Relaxed structures from a DFT study of Ti at the coincidence interface of Ru(0001) with N-terminated TiN(111)

They can include metastable forms and reference structures, such as a clean host or a free molecule. Learned potentials proposed many of the starting structures, and made any amorphous part.

A periodic cell (N52Ru95Ti40), relaxed in r2SCAN with the first 42 atoms held:
187
Lattice="10.8172 0 0 -5.4086 9.368 0 0 0 21.232" pbc="T T T"
Ti 9.142 0.447 17.533
Ti 2.053 4.12 17.533
Ti -0.006 6.266 17.526
Ti 2.904 6.96 17.526
Ti -2.039 8.423 17.533
Ti 0.849 9.133 17.526
Ti 4.146 1.973 17.613
Ti 7.047 2.635 17.568
Ti -0.863 3.334 17.613
Ti 4.995 4.84 17.568
Ti -2.886 5.515 17.568
Ti 5.872 7.684 17.613
Ti 1.249 1.207 17.658
N 6.658 4.33 18.434
N 5.812 1.442 18.498
N 8.687 2.13 18.496
N 3.737 3.673 18.496
N -1.236 5.042 18.498
N 4.58 6.506 18.498
N -3.269 7.188 18.496
N 1.652 5.78 18.646
N -0.401 7.94 18.646
N 2.496 8.638 18.646
N 2.963 0.699 18.653
N 0.832 2.946 18.653
N 5.36 9.345 18.653
Ru 1.287 4.35 20.306
Ru -1.457 8.971 20.306
Ru 3.917 9.037 20.306
Ru 2.669 1.918 20.371
Ru 5.381 1.933 20.412
Ru 8.085 2.048 20.424
Ru -0.076 2.082 20.371
Ru 3.967 4.235 20.424
Ru 6.658 4.33 20.426
Ru -1.445 4.423 20.412
Ru 2.571 6.641 20.393
Ru 5.22 6.634 20.412
Ru -2.897 6.708 20.424
Ru -0.116 6.714 20.393
Ru -4.254 8.991 20.371
Ru 1.291 9.004 20.393
Ru -0.092 0.435 1.208
Ru 2.61 0.414 1.209
Ru 5.311 0.411 1.222
Ru 8.028 0.425 1.212
Ru 3.966 2.75 1.239
Ru -1.424 2.774 1.239
Ru 1.274 2.763 1.211
Ru -2.799 5.109 1.25
Ru -0.074 5.103 1.225
Ru 2.618 5.102 1.215
Ru -4.16 7.46 1.24
Ru -1.445 7.451 1.214
Ru 1.263 7.451 1.212
Ru 3.962 7.463 1.224
Ru 6.678 2.772 1.256
Ru 5.32 5.1 1.251
Ru 1.287 4.323 3.344
Ru -0.073 6.664 3.344
Ru 2.634 6.66 3.346
Ru -1.425 8.998 3.344
Ru 3.982 9.008 3.339
Ru -0.064 1.984 3.358
Ru 2.636 1.974 3.356
Ru 5.348 1.974 3.359
Ru 8.044 1.986 3.357
Ru -1.424 4.331 3.37
Ru 3.991 4.314 3.37
Ru 6.691 4.319 3.368
Ru -2.778 6.662 3.356
Ru 5.328 6.658 3.357
Ru -4.131 9.004 3.355
Ru 1.283 9.007 3.352
Ru -0.048 0.406 5.49
Ru 2.657 0.421 5.497
Ru 5.358 0.416 5.515
Ru 8.061 0.404 5.5
Ru -1.401 2.753 5.495
Ru 1.301 2.758 5.5
Ru 4.006 2.757 5.498
Ru 6.707 2.759 5.535
Ru -2.753 5.094 5.511
Ru -0.048 5.095 5.527
Ru 2.657 5.1 5.522
Ru 5.367 5.098 5.514
Ru -4.101 7.441 5.499
Ru -1.398 7.441 5.515
Ru 1.301 7.441 5.518
Ru 4.009 7.437 5.518
Ru -0.028 1.963 7.6
Ru 2.676 1.975 7.611
Ru 8.062 1.975 7.627
Ru 1.325 4.313 7.629
Ru 4.051 4.316 7.649
Ru -2.737 6.633 7.634
Ru 5.385 6.643 7.644
Ru -4.083 8.998 7.605
Ru -1.388 8.999 7.625
Ru 4.026 9.001 7.606
Ru 5.396 1.984 7.663
Ru -1.396 4.311 7.654
Ru 6.728 4.293 7.679
Ru -0.024 6.646 7.654
Ru 2.665 6.66 7.654
Ru 1.312 9.001 7.657
Ru 8.092 0.303 9.7
Ru -0.02 0.359 9.654
Ru 5.363 0.43 9.721
Ru 2.694 0.47 9.66
Ru -1.374 2.673 9.658
Ru 1.271 2.748 9.659
Ru 3.961 2.835 9.706
Ru -0.039 5.071 9.739
Ru 2.662 5.117 9.7
Ru -3.982 7.44 9.68
Ru 1.329 7.433 9.73
Ru 4.078 7.404 9.684
Ru -1.33 7.466 9.683
Ru -2.643 5.088 9.79
Ru 5.392 5.163 9.794
Ti 6.83 2.669 10.141
N 6.62 4.341 11.325
N 8.591 2.197 11.449
N 1.591 5.792 11.427
N 5.78 1.48 11.475
N -1.278 5.093 11.474
N 4.504 6.48 11.49
N -0.43 7.95 11.489
N 2.443 8.633 11.49
N 10.741 0.044 11.626
N 2.877 0.708 11.636
N 0.798 2.922 11.607
N 3.667 3.607 11.567
N -3.395 7.247 11.601
Ti 4.571 0.253 12.541
Ti 7.462 0.953 12.545
Ti -0.505 1.745 12.468
Ti 2.441 2.392 12.508
Ti 8.29 3.909 12.536
Ti 3.246 5.28 12.549
Ti 6.163 6.015 12.497
Ti -1.714 6.782 12.529
Ti 4.097 8.175 12.536
Ti -3.821 8.916 12.502
Ti 5.313 3.125 12.59
Ti 0.367 4.607 12.567
Ti 1.209 7.454 12.576
N 9.117 0.492 13.84
N 7.033 2.666 13.819
N -0.887 3.376 13.823
N 4.962 4.824 13.818
N -2.948 5.541 13.819
N -0.037 6.263 13.828
N 2.883 6.975 13.827
N 5.793 7.695 13.847
N 0.799 9.148 13.827
N 1.2 1.22 13.879
N 4.124 1.941 13.854
N 2.032 4.099 13.851
N -2.105 8.43 13.859
Ti 5.803 1.442 15.047
Ti 8.698 2.172 15.032
Ti 3.709 3.628 15.047
Ti 6.634 4.336 15.02
Ti -1.254 5.062 15.038
Ti 1.641 5.8 15.045
Ti 4.535 6.505 15.029
Ti -3.345 7.211 15.039
Ti -0.422 7.921 15.037
Ti 2.451 8.652 15.036
Ti 10.786 0.014 15.063
Ti 2.901 0.744 15.066
Ti 0.793 2.899 15.063
N 7.478 0.967 16.24
N 5.386 3.132 16.218
N 8.305 3.853 16.215
N 3.302 5.296 16.244
N 6.223 6.024 16.215
N -1.677 6.747 16.239
N 4.561 0.252 16.254
N -0.423 1.691 16.28
N 2.466 2.4 16.285
N 0.399 4.575 16.256
N 1.233 7.457 16.263
N 4.143 8.178 16.251
N -3.768 8.912 16.277

A periodic cell (N52Ru95Ti40), relaxed in r2SCAN with the first 42 atoms held:
187
Lattice="10.8172 0 0 -5.4086 9.368 0 0 0 21.232" pbc="T T T"
Ti 9.142 0.447 17.533
Ti 2.053 4.12 17.533
Ti -0.006 6.266 17.526
Ti 2.904 6.96 17.526
Ti -2.039 8.423 17.533
Ti 0.849 9.133 17.526
Ti 4.146 1.973 17.613
Ti 7.047 2.635 17.568
Ti -0.863 3.334 17.613
Ti 4.995 4.84 17.568
Ti -2.886 5.515 17.568
Ti 5.872 7.684 17.613
Ti 1.249 1.207 17.658
N 6.658 4.33 18.434
N 5.812 1.442 18.498
N 8.687 2.13 18.496
N 3.737 3.673 18.496
N -1.236 5.042 18.498
N 4.58 6.506 18.498
N -3.269 7.188 18.496
N 1.652 5.78 18.646
N -0.401 7.94 18.646
N 2.496 8.638 18.646
N 2.963 0.699 18.653
N 0.832 2.946 18.653
N 5.36 9.345 18.653
Ru 1.287 4.35 20.306
Ru -1.457 8.971 20.306
Ru 3.917 9.037 20.306
Ru 2.669 1.918 20.371
Ru 5.381 1.933 20.412
Ru 8.085 2.048 20.424
Ru -0.076 2.082 20.371
Ru 3.967 4.235 20.424
Ru 6.658 4.33 20.426
Ru -1.445 4.423 20.412
Ru 2.571 6.641 20.393
Ru 5.22 6.634 20.412
Ru -2.897 6.708 20.424
Ru -0.116 6.714 20.393
Ru -4.254 8.991 20.371
Ru 1.291 9.004 20.393
Ru -0.108 0.436 1.211
Ru 2.595 0.419 1.212
Ru 5.292 0.413 1.222
Ru 8.015 0.43 1.21
Ru -1.439 2.776 1.241
Ru 1.259 2.769 1.212
Ru 3.95 2.751 1.24
Ru -2.815 5.112 1.25
Ru -0.086 5.107 1.222
Ru 2.6 5.105 1.21
Ru 5.307 5.104 1.25
Ru -4.174 7.464 1.241
Ru -1.461 7.457 1.21
Ru 1.248 7.453 1.219
Ru 3.947 7.471 1.222
Ru 6.662 2.775 1.25
Ru -0.106 6.672 3.347
Ru 2.601 6.668 3.346
Ru 1.251 9.014 3.347
Ru -0.1 1.992 3.361
Ru 2.603 1.98 3.361
Ru 5.314 1.982 3.356
Ru 8.011 1.992 3.354
Ru -1.456 4.34 3.357
Ru 1.256 4.332 3.355
Ru 3.957 4.324 3.354
Ru 6.657 4.329 3.363
Ru -2.814 6.67 3.354
Ru 5.296 6.665 3.356
Ru -4.167 9.013 3.36
Ru -1.457 9.004 3.355
Ru 3.946 9.019 3.354
Ru -0.104 0.424 5.503
Ru 2.601 0.429 5.504
Ru 5.297 0.43 5.514
Ru 8.006 0.425 5.509
Ru -1.456 2.763 5.5
Ru 1.244 2.77 5.504
Ru 3.946 2.77 5.499
Ru 6.648 2.774 5.509
Ru -2.81 5.103 5.51
Ru -0.104 5.104 5.515
Ru 2.6 5.113 5.508
Ru 5.311 5.115 5.509
Ru -4.158 7.457 5.5
Ru -1.455 7.452 5.509
Ru 1.246 7.453 5.538
Ru 3.958 7.457 5.514
Ru -0.105 1.984 7.612
Ru 2.598 1.988 7.612
Ru 7.987 2.003 7.635
Ru 1.257 4.334 7.619
Ru 3.977 4.337 7.635
Ru -2.814 6.644 7.635
Ru -0.082 6.668 7.644
Ru 2.591 6.693 7.643
Ru -4.159 9.014 7.612
Ru -1.457 9.001 7.62
Ru 1.232 8.994 7.644
Ru 3.943 9.019 7.619
Ru 5.306 1.995 7.652
Ru -1.466 4.326 7.651
Ru 6.656 4.328 7.683
Ru 5.311 6.664 7.65
Ru -0.084 0.378 9.662
Ru 7.992 0.387 9.68
Ru 2.628 0.468 9.662
Ru 5.279 0.462 9.723
Ru -1.492 2.671 9.691
Ru 1.197 2.775 9.662
Ru 3.886 2.845 9.691
Ru -0.128 5.071 9.718
Ru 2.575 5.144 9.68
Ru -4.062 7.469 9.691
Ru -1.419 7.455 9.681
Ru 3.998 7.453 9.719
Ru 6.588 2.715 9.792
Ru -2.732 5.075 9.789
Ru 5.292 5.195 9.789
Ti 1.248 7.452 10.051
N 6.659 4.329 11.291
N 1.618 5.84 11.434
N -0.331 7.947 11.43
N 2.463 8.577 11.433
N 5.855 1.423 11.48
N -1.237 5.092 11.482
N 4.541 6.481 11.481
N 10.784 0.019 11.629
N 2.922 0.692 11.629
N 8.771 2.163 11.574
N 0.861 2.915 11.63
N 3.724 3.587 11.573
N -3.333 7.245 11.572
Ti 7.531 0.957 12.531
Ti -0.394 1.717 12.51
Ti 2.513 2.378 12.508
Ti 5.423 3.095 12.489
Ti 8.35 3.88 12.489
Ti 3.301 5.263 12.53
Ti 6.208 6.022 12.488
Ti -1.671 6.774 12.533
Ti -3.776 8.899 12.509
Ti 4.6 0.236 12.559
Ti 0.42 4.597 12.557
Ti 4.141 8.164 12.556
Ti 1.25 7.455 12.695
N 9.152 0.474 13.848
N 4.171 1.936 13.838
N 7.068 2.655 13.8
N -0.841 3.375 13.838
N 2.072 4.1 13.848
N 5.003 4.815 13.799
N -2.911 5.523 13.799
N -0.01 6.252 13.843
N 2.921 6.964 13.843
N 5.827 7.682 13.837
N -2.066 8.419 13.848
N 0.839 9.146 13.843
N 1.25 1.208 13.895
Ti 5.827 1.426 15.033
Ti 8.733 2.166 15.032
Ti 3.746 3.618 15.032
Ti 6.659 4.331 14.998
Ti -1.229 5.064 15.032
Ti 4.558 6.503 15.032
Ti -3.321 7.21 15.033
Ti 2.921 0.731 15.072
Ti 0.827 2.896 15.071
Ti 1.671 5.791 15.054
Ti -0.402 7.92 15.054
Ti 2.48 8.651 15.054
Ti -5.409 9.367 15.071
N 7.498 0.968 16.242
N 5.408 3.131 16.208
N 8.323 3.848 16.208
N 3.326 5.285 16.241
N 6.244 6.014 16.207
N -1.666 6.74 16.242
N 4.579 0.251 16.257
N -0.403 1.688 16.283
N 2.491 2.398 16.283
N 0.415 4.57 16.257
N 1.249 7.453 16.271
N 4.165 8.172 16.257
N -3.749 8.906 16.284

A periodic cell (N52Ru95Ti40), relaxed in r2SCAN with the first 42 atoms held:
187
Lattice="10.8172 0 0 -5.4086 9.368 0 0 0 21.232" pbc="T T T"
Ti 9.142 0.447 17.533
Ti 2.053 4.12 17.533
Ti -0.006 6.266 17.526
Ti 2.904 6.96 17.526
Ti -2.039 8.423 17.533
Ti 0.849 9.133 17.526
Ti 4.146 1.973 17.613
Ti 7.047 2.635 17.568
Ti -0.863 3.334 17.613
Ti 4.995 4.84 17.568
Ti -2.886 5.515 17.568
Ti 5.872 7.684 17.613
Ti 1.249 1.207 17.658
N 6.658 4.33 18.434
N 5.812 1.442 18.498
N 8.687 2.13 18.496
N 3.737 3.673 18.496
N -1.236 5.042 18.498
N 4.58 6.506 18.498
N -3.269 7.188 18.496
N 1.652 5.78 18.646
N -0.401 7.94 18.646
N 2.496 8.638 18.646
N 2.963 0.699 18.653
N 0.832 2.946 18.653
N 5.36 9.345 18.653
Ru 1.287 4.35 20.306
Ru -1.457 8.971 20.306
Ru 3.917 9.037 20.306
Ru 2.669 1.918 20.371
Ru 5.381 1.933 20.412
Ru 8.085 2.048 20.424
Ru -0.076 2.082 20.371
Ru 3.967 4.235 20.424
Ru 6.658 4.33 20.426
Ru -1.445 4.423 20.412
Ru 2.571 6.641 20.393
Ru 5.22 6.634 20.412
Ru -2.897 6.708 20.424
Ru -0.116 6.714 20.393
Ru -4.254 8.991 20.371
Ru 1.291 9.004 20.393
Ru 2.621 0.443 1.208
Ru 5.323 0.441 1.224
Ru -0.081 0.465 1.211
Ru 8.041 0.454 1.212
Ru -1.412 2.801 1.247
Ru 1.283 2.795 1.208
Ru 3.978 2.778 1.24
Ru 6.689 2.802 1.248
Ru -2.79 5.137 1.25
Ru -0.06 5.132 1.222
Ru 2.627 5.132 1.216
Ru -4.149 7.489 1.241
Ru -1.436 7.481 1.212
Ru 1.276 7.478 1.209
Ru 3.973 7.498 1.225
Ru 5.335 5.131 1.253
Ru -0.048 6.728 3.338
Ru 2.656 6.727 3.35
Ru -1.404 9.063 3.337
Ru 1.309 9.069 3.341
Ru 2.658 2.039 3.359
Ru 5.369 2.04 3.356
Ru 8.071 2.049 3.357
Ru -0.044 2.053 3.367
Ru -1.398 4.393 3.36
Ru 1.308 4.389 3.359
Ru 4.011 4.381 3.358
Ru 6.714 4.386 3.376
Ru -2.76 6.726 3.355
Ru 5.351 6.723 3.361
Ru -4.112 9.069 3.355
Ru 4.004 9.078 3.356
Ru -0.011 0.511 5.503
Ru 2.694 0.517 5.487
Ru 5.4 0.525 5.505
Ru 8.104 0.528 5.522
Ru -1.363 2.865 5.533
Ru 1.339 2.86 5.502
Ru 4.047 2.866 5.497
Ru 6.752 2.867 5.502
Ru -2.71 5.2 5.505
Ru -0.005 5.208 5.515
Ru 2.695 5.207 5.521
Ru 5.409 5.211 5.523
Ru -4.062 7.548 5.503
Ru -1.355 7.549 5.498
Ru 1.347 7.554 5.515
Ru 4.049 7.555 5.532
Ru -0.005 2.112 7.634
Ru 2.735 2.1 7.594
Ru 5.436 2.122 7.627
Ru 1.364 4.45 7.634
Ru 4.096 4.458 7.631
Ru -2.68 6.777 7.622
Ru 0.032 6.793 7.638
Ru 2.724 6.803 7.648
Ru 5.43 6.791 7.649
Ru -4.03 9.137 7.605
Ru -1.337 9.134 7.6
Ru 8.14 2.132 7.669
Ru -1.325 4.436 7.665
Ru 6.792 4.448 7.669
Ru 1.38 9.15 7.654
Ru 4.059 9.163 7.654
Ru 1.394 2.872 9.637
Ru 0.051 0.465 9.675
Ru 2.748 0.579 9.652
Ru 5.44 0.65 9.673
Ru 4.042 2.973 9.679
Ru -2.608 5.286 9.733
Ru 2.708 5.259 9.681
Ru -3.93 7.579 9.667
Ru -1.226 7.627 9.682
Ru 4.109 7.56 9.701
Ru 1.433 7.653 9.71
Ru 8.143 0.585 9.808
Ru 6.718 2.955 9.766
Ru 0.135 5.306 9.771
Ru 5.457 5.314 9.789
Ti -1.111 2.982 10.136
N -1.302 4.842 11.315
N 6.54 4.273 11.409
N 1.575 5.701 11.438
N 2.444 8.546 11.447
N 8.652 1.992 11.458
N 0.665 2.796 11.528
N 4.49 6.412 11.464
N 2.834 0.659 11.641
N 5.768 1.329 11.559
N 3.657 3.533 11.585
N -3.437 7.154 11.583
N -0.477 7.84 11.555
N 5.331 9.312 11.619
Ti -1.753 6.62 12.449
Ti 4.501 0.138 12.508
Ti 2.384 2.346 12.493
Ti 5.326 2.999 12.483
Ti 8.205 3.768 12.547
Ti 6.131 5.922 12.531
Ti -3.832 8.819 12.507
Ti 7.45 0.862 12.577
Ti -0.469 1.587 12.619
Ti 0.353 4.514 12.554
Ti 3.233 5.212 12.552
Ti 1.188 7.387 12.569
Ti 4.095 8.079 12.562
N 7.011 2.591 13.812
N -0.905 3.307 13.829
N 2.001 4.029 13.832
N 4.934 4.759 13.827
N -2.962 5.459 13.796
N -0.063 6.183 13.806
N 2.859 6.911 13.826
N -2.126 8.347 13.848
N 0.773 9.073 13.836
N 9.094 0.413 13.861
N 1.196 1.155 13.887
N 4.094 1.883 13.851
N 5.779 7.63 13.853
Ti 5.782 1.391 15.03
Ti 3.693 3.583 15.039
Ti 6.608 4.28 15.011
Ti -1.272 4.995 15.022
Ti 1.624 5.741 15.033
Ti 4.515 6.47 15.049
Ti -3.358 7.148 15.021
Ti -0.44 7.858 15.024
Ti 2.444 8.596 15.038
Ti 2.861 0.7 15.066
Ti 8.694 2.122 15.052
Ti 0.772 2.853 15.077
Ti 5.364 9.323 15.083
N 4.549 0.212 16.242
N 7.463 0.932 16.24
N 5.367 3.092 16.214
N 8.29 3.816 16.213
N 3.292 5.263 16.242
N 6.212 5.984 16.212
N -1.689 6.706 16.231
N -0.43 1.66 16.293
N 2.461 2.368 16.284
N 0.386 4.547 16.255
N 1.221 7.426 16.259
N 4.133 8.143 16.264
N -3.769 8.87 16.278

A periodic cell (N52Ru95Ti40), relaxed in r2SCAN with the first 42 atoms held:
187
Lattice="10.8172 0 0 -5.4086 9.368 0 0 0 21.232" pbc="T T T"
Ti 9.142 0.447 17.533
Ti 2.053 4.12 17.533
Ti -0.006 6.266 17.526
Ti 2.904 6.96 17.526
Ti -2.039 8.423 17.533
Ti 0.849 9.133 17.526
Ti 4.146 1.973 17.613
Ti 7.047 2.635 17.568
Ti -0.863 3.334 17.613
Ti 4.995 4.84 17.568
Ti -2.886 5.515 17.568
Ti 5.872 7.684 17.613
Ti 1.249 1.207 17.658
N 6.658 4.33 18.434
N 5.812 1.442 18.498
N 8.687 2.13 18.496
N 3.737 3.673 18.496
N -1.236 5.042 18.498
N 4.58 6.506 18.498
N -3.269 7.188 18.496
N 1.652 5.78 18.646
N -0.401 7.94 18.646
N 2.496 8.638 18.646
N 2.963 0.699 18.653
N 0.832 2.946 18.653
N 5.36 9.345 18.653
Ru 1.287 4.35 20.306
Ru -1.457 8.971 20.306
Ru 3.917 9.037 20.306
Ru 2.669 1.918 20.371
Ru 5.381 1.933 20.412
Ru 8.085 2.048 20.424
Ru -0.076 2.082 20.371
Ru 3.967 4.235 20.424
Ru 6.658 4.33 20.426
Ru -1.445 4.423 20.412
Ru 2.571 6.641 20.393
Ru 5.22 6.634 20.412
Ru -2.897 6.708 20.424
Ru -0.116 6.714 20.393
Ru -4.254 8.991 20.371
Ru 1.291 9.004 20.393
Ru 2.584 0.433 1.21
Ru 5.286 0.429 1.222
Ru 8.004 0.445 1.222
Ru -0.116 0.452 1.209
Ru -1.447 2.789 1.239
Ru 1.249 2.782 1.21
Ru 3.944 2.765 1.242
Ru -2.823 5.126 1.248
Ru -0.095 5.122 1.224
Ru 2.593 5.121 1.215
Ru 5.297 5.119 1.25
Ru -4.183 7.478 1.238
Ru -1.469 7.469 1.211
Ru 1.241 7.465 1.209
Ru 3.938 7.482 1.221
Ru 6.652 2.788 1.25
Ru 1.239 4.36 3.349
Ru -0.122 6.703 3.34
Ru -1.476 9.036 3.341
Ru 1.234 9.046 3.347
Ru 3.93 9.048 3.347
Ru -0.119 2.021 3.37
Ru 2.585 2.011 3.357
Ru 5.297 2.01 3.371
Ru 7.995 2.019 3.359
Ru -1.472 4.37 3.355
Ru 3.939 4.357 3.358
Ru 6.639 4.362 3.361
Ru -2.831 6.7 3.351
Ru 2.584 6.703 3.356
Ru 5.278 6.696 3.357
Ru -4.185 9.043 3.357
Ru -0.135 0.471 5.501
Ru 2.571 0.483 5.495
Ru 5.274 0.476 5.515
Ru 7.977 0.476 5.545
Ru -1.486 2.816 5.494
Ru 1.212 2.817 5.501
Ru 3.913 2.825 5.499
Ru 6.619 2.83 5.502
Ru -2.837 5.156 5.5
Ru -0.13 5.159 5.518
Ru 2.567 5.169 5.517
Ru 5.278 5.17 5.509
Ru -4.186 7.503 5.5
Ru -1.478 7.498 5.507
Ru 1.223 7.501 5.512
Ru 3.921 7.505 5.522
Ru -0.151 2.042 7.609
Ru 2.555 2.056 7.606
Ru 5.261 2.069 7.625
Ru 7.944 2.052 7.638
Ru -1.5 4.399 7.643
Ru 1.216 4.388 7.619
Ru 3.931 4.415 7.63
Ru -2.841 6.709 7.638
Ru -4.188 9.073 7.602
Ru -1.509 9.067 7.599
Ru 3.896 9.088 7.648
Ru 6.617 4.411 7.663
Ru -0.124 6.742 7.653
Ru 5.266 6.739 7.661
Ru 2.56 6.775 7.67
Ru 1.224 9.085 7.656
Ru -0.089 0.44 9.66
Ru 2.599 0.534 9.656
Ru 5.237 0.564 9.653
Ru -1.515 2.762 9.676
Ru 1.153 2.82 9.661
Ru 3.848 2.933 9.676
Ru -0.168 5.148 9.696
Ru 2.495 5.224 9.685
Ru -4.096 7.538 9.691
Ru -1.443 7.546 9.688
Ru 6.495 2.863 9.753
Ru -2.789 5.125 9.786
Ru 5.227 5.287 9.782
Ru 3.926 7.53 9.764
Ru 1.197 7.572 9.813
Ti 7.887 0.646 10.036
N 6.672 4.296 11.332
N 6.022 1.346 11.412
N 2.52 8.54 11.407
N 8.732 2.031 11.522
N -1.216 5.05 11.483
N 1.696 5.738 11.52
N 4.569 6.454 11.486
N -0.34 7.889 11.459
N 2.948 0.663 11.624
N 0.88 2.87 11.638
N 3.777 3.523 11.602
N -3.316 7.216 11.552
N 5.389 9.348 11.617
Ti 4.635 0.192 12.523
Ti -0.386 1.671 12.499
Ti 2.536 2.34 12.509
Ti 5.475 3.027 12.474
Ti 8.382 3.82 12.468
Ti 0.458 4.564 12.534
Ti 3.352 5.215 12.525
Ti 6.255 5.967 12.49
Ti -1.648 6.733 12.522
Ti -3.754 8.869 12.507
Ti 1.282 7.397 12.601
Ti 4.175 8.111 12.58
Ti 7.543 0.913 12.713
N 4.201 1.898 13.835
N 7.092 2.623 13.819
N -0.833 3.332 13.828
N 5.026 4.777 13.808
N -2.895 5.49 13.789
N 0.012 6.215 13.829
N 2.938 6.933 13.839
N 5.848 7.657 13.839
N -2.047 8.389 13.84
N 0.85 9.097 13.84
N 9.192 0.442 13.875
N 1.269 1.177 13.887
N 2.094 4.062 13.861
Ti 5.832 1.398 15.049
Ti 3.768 3.59 15.033
Ti 6.68 4.287 14.988
Ti -1.22 5.031 15.024
Ti 1.69 5.766 15.047
Ti 4.585 6.481 15.045
Ti -3.308 7.183 15.029
Ti -0.375 7.902 15.03
Ti 2.939 0.701 15.062
Ti 8.757 2.139 15.056
Ti 0.841 2.865 15.071
Ti 2.494 8.614 15.067
Ti 5.418 9.348 15.069
N 7.505 0.946 16.25
N 5.416 3.109 16.213
N 8.34 3.834 16.212
N 3.337 5.267 16.238
N 6.259 5.996 16.205
N -1.653 6.722 16.233
N 4.585 0.229 16.257
N -0.388 1.674 16.291
N 2.501 2.383 16.28
N 0.425 4.557 16.251
N 1.255 7.433 16.27
N 4.175 8.151 16.263
N -3.733 8.887 16.28
